Relaxed crystal structures

Au2InGaO4 (P-3m1), relaxed in r2SCAN:
{"group": "P-3m1", "cell": {"a": 3.153, "c": 12.405}, "sites": [["Au", "2d", "1/3", "2/3", 0.2576], ["In", "1a", 0, 0, 0], ["Ga", "1b", 0, 0, 0.5], ["O", "2d", "1/3", "2/3", 0.0909], ["O", "2d", "1/3", "2/3", 0.4245]]}

AgGaO2 (P63/mmc), relaxed in r2SCAN:
{"group": "P6_3/mmc", "cell": {"a": 2.984, "c": 12.418}, "sites": [["Ag", "2c", "1/3", "2/3", 0.25], ["Ga", "2a", 0, 0, 0], ["O", "4f", "1/3", "2/3", 0.0808]]}
